Relaxed surfaces of TiZn2 (P63/mmc)

Miller indices refer to the conventional cell with roughly a = 5.0 Å, c = 8.1 Å. A slab's termination, or an adsorbate's site, needn't be the most stable one. Unless it was free, the lattice is the bulk crystal's, which may come from another functional.

A (0001) slab (8 Ti and 16 Zn atoms, net moment 9.8 μB), relaxed in PBEsol with the first 8 atoms held:
24
Lattice="4.9949 0 0 -2.4974 4.3257 0 0 0 29.262" pbc="T T F"
Zn 0 0 11.897
Ti 2.497 1.442 12.438
Zn 0 1.487 13.9
Zn -1.21 3.582 13.9
Zn 1.21 3.582 13.9
Ti 2.497 1.442 15.362
Zn 0 0 15.903
Ti 0 2.884 16.444
Ti 2.497 1.442 7.546
Zn 0 0 7.707
Ti 0 2.884 8.458
Zn 1.274 0.735 9.881
Zn 3.721 0.735 9.881
Zn 2.497 2.855 9.881
Ti 0 2.884 11.341
Zn 1.292 0.746 17.899
Zn 3.703 0.746 17.899
Zn 2.497 2.834 17.899
Ti 0 2.884 19.48
Zn 0 0 19.873
Ti 2.497 1.442 20.482
Zn 0 1.446 21.924
Zn -1.245 3.603 21.924
Zn 1.245 3.603 21.924

A (10-10) slab (12 Ti and 24 Zn atoms, net moment 13.3 μB), relaxed in PBEsol:
36
Lattice="4.9949 0 0 0 8.0121 0 0 0 27.677" pbc="T T F"
Zn 0 3.981 7.653
Zn 1.257 6.126 8.085
Zn 3.738 6.126 8.085
Zn 0 1.77 8.666
Ti 2.497 0.506 8.936
Ti 2.497 3.48 8.868
Ti 0 4.546 10.238
Zn 2.497 6.006 10.203
Ti 0 7.503 10.221
Zn 1.2 2.008 10.893
Zn 3.795 2.008 10.893
Zn 2.497 0.008 11.707
Zn 2.497 3.997 11.692
Zn 1.208 6.011 12.423
Zn 3.787 6.011 12.423
Ti 0 0.545 13.133
Ti 0 3.462 13.109
Zn 2.497 2.003 13.161
Ti 2.497 4.551 14.544
Zn 0 6.01 14.516
Ti 2.497 7.468 14.568
Zn 1.29 2.005 15.254
Zn 3.705 2.005 15.254
Zn 0 4.014 15.97
Zn 0 8.003 15.985
Zn 1.298 6.014 16.784
Zn 3.697 6.014 16.784
Ti 2.497 0.54 17.439
Zn 0 2 17.474
Ti 2.497 3.497 17.456
Ti 0 4.513 18.741
Ti 0 7.486 18.809
Zn 2.497 5.776 19.011
Zn 1.24 2.12 19.592
Zn 3.755 2.12 19.592
Zn 2.497 7.987 20.024

A (11-20) slab (20 Ti and 40 Zn atoms, net moment 22 μB), relaxed in PBEsol:
60
Lattice="8.0121 0 0 0 8.6514 0 0 0 27.1097" pbc="T T F"
Zn 2.003 3.844 7.374
Zn 6.009 4.808 7.374
Zn 2.003 1.49 8.465
Zn 6.009 7.161 8.465
Zn 0 0 8.604
Zn 4.006 0 8.604
Ti 4.471 2.92 8.706
Ti 7.547 2.92 8.706
Ti 0.465 5.731 8.706
Ti 3.541 5.731 8.706
Zn 6.009 0.785 9.741
Zn 2.003 7.866 9.741
Zn 2.003 3.558 9.827
Zn 6.009 5.093 9.827
Ti 0.524 1.46 11.022
Ti 3.482 1.46 11.022
Ti 4.53 7.192 11.022
Ti 7.488 7.192 11.022
Zn 6.009 2.828 11.084
Zn 0 4.326 11.113
Zn 4.006 4.326 11.113
Zn 2.003 5.824 11.084
Zn 6.009 0.707 12.226
Zn 2.003 7.944 12.226
Zn 2.003 3.574 12.365
Zn 6.009 5.077 12.365
Zn 0 0 13.555
Zn 4.006 0 13.555
Zn 2.003 1.472 13.555
Ti 4.55 2.87 13.555
Ti 7.468 2.87 13.555
Ti 0.544 5.782 13.555
Ti 3.462 5.782 13.555
Zn 6.009 7.179 13.555
Zn 2.003 3.574 14.744
Zn 6.009 5.077 14.744
Zn 6.009 0.707 14.883
Zn 2.003 7.944 14.883
Zn 6.009 2.828 16.026
Zn 0 4.326 15.997
Zn 4.006 4.326 15.997
Zn 2.003 5.824 16.026
Ti 0.524 1.46 16.088
Ti 3.482 1.46 16.088
Ti 4.53 7.192 16.088
Ti 7.488 7.192 16.088
Zn 2.003 3.558 17.282
Zn 6.009 5.093 17.282
Zn 6.009 0.785 17.368
Zn 2.003 7.866 17.368
Ti 4.471 2.92 18.404
Ti 7.547 2.92 18.404
Ti 0.465 5.731 18.404
Ti 3.541 5.731 18.404
Zn 0 0 18.506
Zn 4.006 0 18.506
Zn 2.003 1.49 18.645
Zn 6.009 7.161 18.645
Zn 2.003 3.844 19.736
Zn 6.009 4.808 19.736

A (20-21) slab (20 Ti and 40 Zn atoms, net moment 22.5 μB), relaxed in PBEsol with the first 20 atoms held:
60
Lattice="4.9949 0 0 2.4974 16.5977 0 0 0 24.6515" pbc="T T F"
Ti 4.995 6.461 10.548
Zn 2.497 2.74 11.037
Ti 2.497 15.617 11.526
Zn 3.785 8.735 11.886
Zn 6.205 8.735 11.886
Ti 4.995 11.373 11.874
Zn 2.497 0.419 11.95
Zn 2.497 6.608 12.081
Zn 2.497 12.797 12.212
Ti 4.995 1.842 12.288
Zn 1.21 4.48 12.277
Zn 3.785 4.48 12.277
Ti 4.995 14.197 12.636
Zn 2.497 10.475 13.125
Ti 4.995 6.754 13.614
Ti 2.497 2.511 13.962
Zn 2.497 8.154 14.039
Zn 3.785 16.471 13.974
Zn 6.205 16.471 13.974
Zn 2.497 14.343 14.169
Ti 2.497 0.156 7.567
Zn 4.995 1.557 7.649
Zn 3.708 9.833 7.709
Zn 6.282 9.833 7.709
Ti 2.497 12.523 7.899
Zn 4.995 14.043 7.854
Zn 4.995 7.652 8.017
Zn 1.242 5.455 8.072
Zn 3.753 5.455 8.072
Ti 2.497 2.906 8.248
Ti 2.497 15.324 8.549
Zn 4.995 11.665 8.854
Ti 2.497 7.821 9.413
Zn 1.197 1.004 9.805
Zn 3.798 1.004 9.805
Ti 4.995 3.569 9.791
Zn 4.995 9.321 9.878
Zn 4.995 15.471 10.024
Zn 2.497 5.064 10.13
Ti 2.497 10.747 10.136
Zn 3.725 13.352 10.192
Zn 6.265 13.352 10.192
Zn 4.995 3.894 14.274
Ti 4.995 9.641 14.322
Zn 3.797 12.208 14.383
Zn 6.192 12.208 14.383
Ti 2.497 5.385 14.734
Zn 4.995 1.565 15.274
Ti 4.995 14.53 15.616
Ti 2.497 10.296 15.953
Zn 4.995 5.529 16.141
Zn 1.273 7.66 16.101
Zn 3.722 7.66 16.101
Ti 2.497 0.735 16.258
Zn 2.497 15.817 16.303
Zn 1.288 3.374 16.444
Zn 3.707 3.374 16.444
Zn 4.995 11.961 16.606
Ti 2.497 13.13 16.616
Zn 4.995 9.601 17.008

A (11-22) slab (20 Ti and 40 Zn atoms, net moment 22.5 μB), relaxed in PBEsol:
60
Lattice="8.6514 0 0 0 9.4415 0 0 0 25.2966" pbc="T T F"
Zn 2.836 0.333 7.514
Zn 3.383 4.541 8.329
Zn 5.032 9.095 8.299
Zn 0.668 9.193 8.295
Ti 7.204 1.626 8.382
Zn 4.325 2.07 8.373
Zn 8.055 4.333 8.355
Ti 5.732 6.345 8.368
Zn 0.061 6.668 8.474
Ti 1.43 2.436 8.817
Ti 2.916 7.245 8.826
Zn 5.806 3.801 9.358
Zn 7.153 8.487 9.387
Ti 1.451 4.995 10.241
Ti 2.829 0.28 10.319
Zn 3.57 3.094 10.54
Zn 7.892 3.155 10.514
Zn 5.055 7.899 10.496
Zn 8.633 0.727 10.564
Zn 4.32 5.453 10.565
Zn 0.741 7.819 10.561
Ti 5.769 1.238 10.738
Ti 7.165 5.938 10.747
Zn 1.481 2.455 11.623
Zn 2.838 7.161 11.628
Ti 5.757 3.706 12.342
Ti 7.21 8.416 12.362
Zn 3.589 1.813 12.599
Zn 0 4.157 12.648
Zn 0.735 6.527 12.598
Zn 4.326 8.877 12.648
Zn 7.917 1.787 12.699
Zn 5.062 6.5 12.697
Ti 1.441 9.339 12.934
Ti 2.894 4.607 12.955
Zn 5.814 1.152 13.668
Zn 7.171 5.858 13.674
Ti 1.487 2.375 14.549
Ti 2.882 7.075 14.559
Zn 7.91 0.494 14.735
Zn 4.331 2.861 14.732
Zn 0.019 7.587 14.733
Zn 3.596 0.414 14.801
Zn 0.76 5.158 14.783
Zn 5.082 5.219 14.757
Ti 5.822 8.034 14.977
Ti 7.2 3.318 15.056
Zn 2.846 4.512 15.938
Zn 1.498 9.268 15.91
Ti 5.736 1.069 16.47
Ti 7.221 5.877 16.479
Zn 8.59 1.645 16.822
Ti 2.919 1.969 16.929
Zn 0.597 3.98 16.942
Zn 4.327 6.243 16.924
Ti 1.448 6.687 16.915
Zn 5.268 3.772 16.967
Zn 7.983 8.562 17.002
Zn 3.619 8.66 16.997
Zn 5.815 7.98 17.783

A (10-11) slab (24 Ti and 48 Zn atoms, net moment 27.9 μB), relaxed in PBEsol with the first 26 atoms held:
72
Lattice="9.4415 0 0 -2.6424 9.6339 0 0 0 26.1191" pbc="T T F"
Ti 0.298 0.082 11.156
Ti -1.023 4.899 11.156
Zn 2.457 1.929 11.75
Zn 1.776 4.412 11.75
Zn 1.136 6.745 11.75
Zn 0.455 9.229 11.75
Zn 4.157 3.73 12.048
Zn 2.835 8.547 12.048
Zn 7.178 0.714 12.345
Zn 6.537 3.048 12.345
Zn 5.856 5.531 12.345
Zn 5.216 7.865 12.345
Ti -0.105 2.561 12.939
Ti -1.426 7.378 12.939
Zn 1.817 0.498 13.594
Ti 4.616 1.266 13.573
Zn 0.496 5.315 13.594
Ti 3.294 6.083 13.573
Zn 7.556 4.662 13.951
Zn 6.235 9.479 13.951
Ti 2.376 3.241 14.328
Zn 5.175 4.009 14.307
Ti 1.055 8.058 14.328
Zn 3.854 8.826 14.307
Ti 7.097 1.947 14.963
Ti 5.776 6.764 14.963
Ti 0.348 7.863 7.668
Zn 4.969 0.081 7.887
Zn 2.992 7.279 7.879
Zn 4.433 2.488 7.984
Zn 3.756 4.944 7.981
Zn 6.772 1.782 8.3
Zn 5.43 6.744 8.284
Zn -1.559 6.014 8.444
Zn -0.257 1.16 8.545
Zn -0.991 3.668 8.534
Zn -2.209 8.499 8.451
Ti 2.498 0.602 9.188
Ti 1.121 5.572 9.187
Ti 5.898 4.217 9.722
Ti 4.581 9.019 9.743
Zn 3.114 3.445 9.777
Zn 1.848 8.274 9.822
Zn 0.755 2.802 10.136
Zn -0.586 7.606 10.204
Ti 5.018 1.368 10.505
Zn 7.819 2.15 10.521
Ti 3.692 6.202 10.499
Zn 6.498 6.956 10.496
Zn 0.409 1.457 15.57
Zn -0.218 3.772 15.557
Zn -0.889 6.28 15.568
Zn -1.532 8.597 15.58
Zn 2.839 0.809 15.816
Zn 1.538 5.57 15.812
Zn 5.198 0.108 16.097
Zn 3.209 7.376 16.099
Zn 4.562 2.582 16.222
Zn 3.923 4.924 16.226
Ti 6.736 4.438 16.706
Ti 5.374 9.243 16.727
Ti 1.948 3.117 17.252
Ti 0.67 7.96 17.283
Zn 8.703 2.398 17.63
Zn 7.395 7.196 17.634
Zn 6.377 1.646 17.714
Zn 5.009 6.657 17.716
Ti -0.166 5.115 17.929
Ti 1.155 0.339 17.952
Zn 3.806 0.935 18.208
Zn 2.424 5.953 18.204
Ti 3.149 8.633 18.476

A (10-13) slab (20 Ti and 40 Zn atoms, net moment 22.8 μB), relaxed in PBEsol with the first 24 atoms held:
60
Lattice="4.9949 0 0 2.4974 15.2511 0 0 0 25.4362" pbc="T T F"
Zn 2.497 12.312 10.843
Zn 2.497 0.528 11.056
Zn 4.995 3.996 11.269
Ti 2.497 7.825 11.895
Zn 3.785 10.414 12.015
Zn 6.205 10.414 12.015
Ti 4.995 13.042 12.111
Zn 4.995 6.314 12.192
Ti 2.497 14.837 12.274
Zn 1.21 2.213 12.37
Zn 3.785 2.213 12.37
Ti 2.497 4.803 12.489
Zn 4.995 8.631 13.116
Zn 2.497 12.099 13.328
Zn 2.497 0.316 13.541
Ti 4.995 4.144 14.167
Zn 1.287 6.733 14.287
Zn 3.707 6.733 14.287
Ti 2.497 9.361 14.383
Zn 2.497 2.633 14.465
Ti 4.995 11.156 14.546
Zn 3.785 13.784 14.642
Zn 6.205 13.784 14.642
Ti 4.995 1.122 14.762
Zn 1.246 2.499 7.474
Zn 3.749 2.499 7.474
Zn 4.995 13.45 7.589
Ti 2.497 15.072 7.552
Ti 2.497 5.018 7.837
Zn 3.78 9.646 7.806
Zn 6.21 9.646 7.806
Ti 4.995 6.961 7.936
Ti 2.497 12.191 8.096
Zn 2.497 0.649 8.476
Zn 4.995 4.263 8.695
Zn 2.497 7.654 8.772
Ti 4.995 11.514 9.595
Ti 4.995 1.385 9.784
Zn 3.725 14.077 9.766
Zn 6.265 14.077 9.766
Zn 2.497 9.947 9.944
Ti 2.497 3.329 9.973
Zn 1.295 5.925 10.131
Zn 3.7 5.925 10.131
Ti 4.995 8.465 10.161
Zn 2.497 4.926 15.345
Zn 4.995 8.453 15.551
Zn 2.497 11.853 15.858
Ti 2.497 0.444 16.352
Ti 4.995 5.734 16.547
Zn 1.231 3.124 16.669
Zn 3.764 3.124 16.669
Ti 2.497 7.55 16.68
Ti 4.995 12.708 16.824
Zn 2.497 14.141 16.83
Zn 3.748 10.069 17.024
Zn 6.242 10.069 17.024
Zn 4.995 1.159 17.502
Zn 2.497 5.205 17.851
Zn 4.995 7.922 18.026

A (10-12) slab (16 Ti and 32 Zn atoms, net moment 18.5 μB), relaxed in PBEsol with the first 19 atoms held:
48
Lattice="4.9949 0 0 0 11.7915 0 0 0 26.0448" pbc="T T F"
Zn 1.287 3.538 10.887
Zn 3.707 3.538 10.887
Ti 0 0.974 11.269
Zn 2.497 8.888 11.392
Zn 0 5.444 11.852
Zn 2.497 11.34 11.852
Zn 2.497 2 12.311
Ti 0 9.914 12.435
Zn 1.287 7.35 12.816
Zn 3.707 7.35 12.816
Ti 2.497 4.754 13.228
Ti 0 2.961 13.414
Zn 1.21 0.364 13.827
Zn 3.785 0.364 13.827
Ti 2.497 9.591 14.208
Zn 0 5.714 14.332
Zn 2.497 2.27 14.791
Zn 0 8.166 14.791
Zn 0 10.618 15.251
Ti 2.497 11.107 7.597
Ti 0 9.33 7.823
Zn 1.25 6.741 7.942
Zn 3.745 6.741 7.942
Zn 0 0.288 8.209
Ti 2.497 4.153 8.518
Zn 2.497 8.68 8.83
Zn 0 2.631 8.854
Zn 0 5.122 9.3
Ti 2.497 1.294 9.526
Zn 1.2 10.588 9.917
Zn 3.795 10.588 9.917
Ti 0 7.984 10.244
Ti 2.497 6.072 10.433
Ti 2.497 6.762 15.39
Zn 1.226 4.199 15.742
Zn 3.769 4.199 15.742
Ti 0 1.637 16.183
Ti 2.497 11.606 16.4
Zn 1.276 8.978 16.801
Zn 3.719 8.978 16.801
Ti 0 6.376 17.068
Zn 2.497 2.573 17.294
Zn 0 10.933 17.698
Zn 2.497 4.956 17.849
Ti 0 3.623 18.115
Zn 2.497 7.284 18.092
Zn 1.233 1.043 18.675
Zn 3.762 1.043 18.675

A (11-21) slab (20 Ti and 40 Zn atoms, net moment 22.5 μB), relaxed in PBEsol with the first 21 atoms held:
60
Lattice="8.6514 0 0 4.3257 8.3923 0 0 0 26.5844" pbc="T T F"
Ti 2.884 1.822 11.362
Zn 8.651 2.338 11.522
Ti 5.768 2.854 11.683
Zn 5.069 0.066 12.082
Zn 10.138 4.25 12.119
Zn 0.743 0.043 12.156
Ti 5.768 5.646 12.554
Zn 8.651 6.163 12.715
Ti 11.535 6.679 12.876
Zn 3.582 3.89 13.274
Zn 7.908 3.867 13.348
Zn 7.165 8.075 13.311
Ti 7.209 1.079 13.746
Zn 4.326 1.595 13.907
Ti 1.442 2.111 14.068
Zn 5.812 3.507 14.503
Zn 5.069 7.715 14.466
Zn 9.395 7.692 14.54
Ti 10.093 4.903 14.938
Zn 4.326 5.419 15.099
Ti 7.209 5.936 15.26
Zn 9.145 1.555 7.419
Zn 10.132 5.744 7.517
Ti 5.785 7.215 8.035
Zn 8.572 7.571 8.02
Ti 11.573 8.079 8.288
Zn 2.835 1.185 8.442
Zn 7.942 5.173 8.418
Zn 3.657 5.396 8.42
Ti 7.241 2.536 9.129
Zn 4.301 3.035 9.155
Ti 10.092 3.545 9.335
Zn 5.092 0.796 9.685
Zn 5.823 4.948 9.657
Zn 0.778 0.807 9.753
Ti 10.152 6.404 10.207
Zn 4.344 6.871 10.386
Ti 7.182 7.391 10.447
Zn 7.919 4.658 10.856
Zn 7.158 0.422 10.961
Zn 3.585 4.596 10.955
Zn 3.568 3.108 15.745
Zn 7.916 3.167 15.666
Zn 11.48 7.341 15.65
Ti 2.824 0.383 16.171
Zn 8.659 0.895 16.228
Ti 5.789 1.377 16.457
Zn 9.422 6.936 16.937
Zn 5.108 6.951 16.857
Zn 1.497 2.803 17.028
Ti 5.783 4.236 17.246
Zn 8.609 4.697 17.514
Ti 2.925 5.22 17.493
Zn 7.74 2.321 18.187
Zn 3.77 2.63 18.175
Zn 7.169 6.594 18.195
Ti 11.625 8.021 18.296
Zn 4.29 0.263 18.484
Ti 1.389 0.535 18.599
Zn 4.831 6.166 19.193

A (21-30) slab (28 Ti and 56 Zn atoms, net moment 31.2 μB), relaxed in PBEsol:
84
Lattice="8.0121 0 0 0 13.2152 0 0 0 25.5997" pbc="T T F"
Zn 6.009 5.418 7.407
Zn 2.003 4.59 7.627
Zn 2.003 10.889 7.59
Ti 4.514 12.218 7.658
Ti 7.504 12.218 7.658
Zn 6.009 1.501 7.978
Zn 4.01 9.434 7.954
Zn 8.008 9.434 7.954
Zn 6.009 7.939 8.059
Zn 2.003 13.173 8.363
Ti 0.447 6.626 8.577
Ti 3.559 6.626 8.577
Zn 6.009 10.386 8.988
Zn 2.003 2.453 9.141
Ti 4.531 3.814 9.062
Ti 7.487 3.814 9.062
Zn 2.003 8.885 9.211
Zn 0.013 0.993 9.516
Zn 3.993 0.993 9.516
Zn 6.009 6.168 9.792
Zn 6.009 12.73 9.878
Ti 0.481 11.378 10.048
Ti 3.525 11.378 10.048
Zn 2.003 4.683 10.083
Zn 6.009 1.944 10.62
Ti 4.537 8.458 10.6
Ti 7.481 8.458 10.6
Zn 2.003 0.473 10.916
Zn 2.003 7.133 10.91
Zn 4.007 5.661 11.204
Zn 8.011 5.661 11.204
Zn 6.009 10.837 11.397
Zn 6.009 4.216 11.48
Zn 2.003 9.449 11.618
Ti 0.53 2.827 11.669
Ti 3.476 2.827 11.669
Zn 6.009 6.639 12.319
Ti 4.552 13.206 12.258
Ti 7.466 13.206 12.258
Zn 2.003 11.844 12.495
Zn 2.003 5.19 12.595
Zn 0 10.383 12.8
Zn 4.006 10.383 12.8
Zn 6.009 2.362 13.005
Zn 6.009 8.923 13.105
Zn 2.003 0.912 13.281
Ti 0.546 7.56 13.342
Ti 3.46 7.56 13.342
Ti 4.536 4.725 13.931
Ti 7.482 4.725 13.931
Zn 6.009 11.317 13.982
Zn 2.003 3.336 14.119
Zn 2.003 9.93 14.203
Zn 0.001 1.89 14.396
Zn 4.005 1.89 14.396
Zn 6.009 0.418 14.69
Zn 6.009 7.079 14.683
Zn 2.003 5.608 14.979
Ti 0.531 12.308 15
Ti 3.475 12.308 15
Zn 6.009 2.869 15.517
Ti 4.487 9.389 15.551
Ti 7.531 9.389 15.551
Zn 2.003 8.037 15.722
Zn 2.003 1.384 15.808
Zn 4.019 6.558 16.084
Zn 7.999 6.558 16.084
Zn 6.009 11.882 16.389
Ti 0.525 3.738 16.538
Ti 3.481 3.738 16.538
Zn 6.009 5.098 16.458
Zn 2.003 10.38 16.611
Ti 4.453 0.925 17.023
Ti 7.565 0.925 17.023
Zn 6.009 7.593 17.236
Zn 2.003 12.828 17.541
Zn 2.003 6.051 17.622
Zn 0.004 11.333 17.646
Zn 4.002 11.333 17.646
Ti 0.508 8.549 17.942
Ti 3.498 8.549 17.942
Zn 6.009 2.962 17.973
Zn 6.009 9.878 18.009
Zn 2.003 2.134 18.193

A (11-23) slab (24 Ti and 48 Zn atoms, net moment 27.8 μB), relaxed in PBEsol with the first 29 atoms held:
72
Lattice="8.6514 0 0 4.3257 10.9694 0 0 0 25.6165" pbc="T T F"
Ti 2.884 6.247 10.883
Zn 9.395 8.194 10.942
Zn 5.812 2.683 10.97
Zn 5.069 8.141 10.998
Ti 7.209 10.089 11.057
Zn 4.326 10.484 11.426
Ti 10.093 10.879 11.795
Zn 3.582 1.804 11.91
Zn 7.908 1.857 11.854
Zn 7.165 7.315 11.882
Ti 10.093 3.751 11.969
Zn 4.326 4.146 12.338
Ti 7.209 4.541 12.707
Zn 1.487 0.977 12.794
Zn 9.395 6.436 12.822
Zn 5.069 6.489 12.766
Ti 11.535 8.383 12.881
Zn 8.651 8.778 13.25
Ti 5.768 9.173 13.62
Zn 7.908 0.098 13.734
Zn 3.582 0.151 13.678
Zn 2.839 5.609 13.706
Ti 5.768 2.045 13.793
Zn 8.651 2.44 14.162
Ti 2.884 2.835 14.532
Zn 5.069 4.73 14.647
Zn 9.395 4.783 14.59
Zn 10.138 10.241 14.618
Ti 7.209 6.677 14.705
Zn 0.748 0.74 7.457
Ti 2.818 2.546 7.707
Zn 8.47 2.934 7.762
Zn 3.695 5.16 8.157
Zn 7.727 5.394 8.165
Zn 7.21 10.698 8.225
Ti 5.757 3.326 8.327
Ti 10.089 7.113 8.568
Zn 4.379 7.405 8.733
Zn 9.342 9.802 9.045
Zn 10.112 4.426 9.053
Zn 5.07 9.841 9.057
Ti 7.257 7.947 9.165
Ti 7.195 0.849 9.293
Zn 4.405 1.197 9.514
Ti 1.46 1.65 9.94
Zn 11.481 9.054 9.985
Zn 7.924 3.52 10.116
Zn 3.561 3.576 10.068
Ti 5.78 5.428 10.147
Zn 8.652 5.823 10.537
Zn 4.333 7.101 15.054
Ti 10.14 7.503 15.381
Zn 7.904 9.327 15.535
Zn 12.252 9.409 15.48
Zn 7.151 3.859 15.576
Ti 1.471 0.315 15.652
Zn 4.414 0.757 16.07
Ti 7.204 1.119 16.305
Zn 5.014 3.132 16.536
Zn 9.414 3.07 16.51
Ti 2.908 5.01 16.463
Zn 5.799 8.523 16.514
Zn 8.6 5.427 16.884
Ti 5.774 5.802 17.016
Ti 10.083 9.576 17.266
Zn 2.905 2.23 17.37
Zn 3.649 7.568 17.467
Zn 7.927 7.741 17.478
Zn 4.149 10.043 17.81
Ti 7.179 10.397 17.888
Zn 0.778 1.236 18.141
Zn 10.12 6.889 18.111

A (20-23) slab (28 Ti and 56 Zn atoms, net moment 32 μB), relaxed in PBEsol with the first 34 atoms held:
84
Lattice="4.9949 0 0 2.4974 20.6198 0 0 0 27.3684" pbc="T T F"
Zn 1.287 8.251 11.614
Zn 3.707 8.251 11.614
Zn 4.995 18.518 11.667
Zn 2.497 0.391 11.772
Zn 2.497 2.883 11.877
Zn 3.785 13.151 11.929
Zn 6.205 13.151 11.929
Ti 2.497 5.739 12.392
Zn 2.497 15.175 12.612
Ti 2.497 19.683 12.552
Ti 2.497 10.667 12.673
Ti 4.995 3.991 12.832
Zn 4.995 6.847 13.347
Zn 3.785 17.199 13.295
Zn 6.205 17.199 13.295
Zn 4.995 9.34 13.453
Zn 1.21 1.48 13.61
Zn 3.785 1.48 13.61
Zn 4.995 11.832 13.558
Ti 4.995 14.688 14.073
Ti 2.497 8.012 14.233
Zn 2.497 3.504 14.293
Ti 4.995 19.616 14.353
Ti 2.497 12.94 14.513
Zn 1.21 5.528 14.976
Zn 3.785 5.528 14.976
Zn 2.497 15.796 15.028
Zn 2.497 18.288 15.133
Zn 4.995 0.161 15.239
Zn 1.287 10.428 15.291
Zn 3.707 10.428 15.291
Ti 4.995 3.017 15.754
Ti 4.995 16.961 15.914
Zn 4.995 12.453 15.974
Ti 4.995 20.181 7.593
Ti 2.497 4.409 7.908
Zn 4.995 0.636 8.066
Ti 2.497 18.467 8.069
Zn 4.995 3.071 8.339
Zn 4.995 5.707 8.379
Zn 3.746 15.91 8.566
Zn 6.244 15.91 8.566
Ti 2.497 1.822 9.217
Ti 4.995 8.341 9.188
Zn 4.995 17.958 9.16
Ti 4.995 13.415 9.5
Ti 2.497 6.645 9.552
Zn 2.497 9.499 9.765
Zn 3.697 20.005 9.963
Zn 6.293 20.005 9.963
Zn 2.497 11.929 10.056
Zn 2.497 14.476 10.124
Zn 1.265 4.192 10.267
Zn 3.73 4.192 10.267
Ti 2.497 17.467 10.66
Zn 4.995 6.204 10.946
Ti 4.995 10.707 10.879
Ti 4.995 1.739 11.01
Ti 4.995 15.595 11.12
Ti 4.995 7.914 16.094
Ti 2.497 1.278 16.23
Zn 3.722 14.492 16.642
Zn 6.268 14.492 16.642
Zn 2.497 4.13 16.709
Zn 2.497 6.599 16.822
Zn 2.497 9.109 16.889
Zn 3.774 19.364 17.003
Zn 6.216 19.364 17.003
Ti 4.995 5.337 17.486
Ti 2.497 12.01 17.456
Zn 4.995 0.797 17.625
Ti 2.497 16.832 17.644
Ti 4.995 10.263 17.943
Zn 1.231 2.824 18.297
Zn 3.764 2.824 18.297
Zn 4.995 13.103 18.408
Zn 4.995 17.874 18.52
Zn 1.203 7.711 18.643
Zn 3.792 7.711 18.643
Zn 4.995 15.536 18.624
Ti 2.497 14.261 19.073
Zn 2.497 9.747 19.284
Zn 3.728 11.783 19.996
Zn 6.262 11.783 19.996
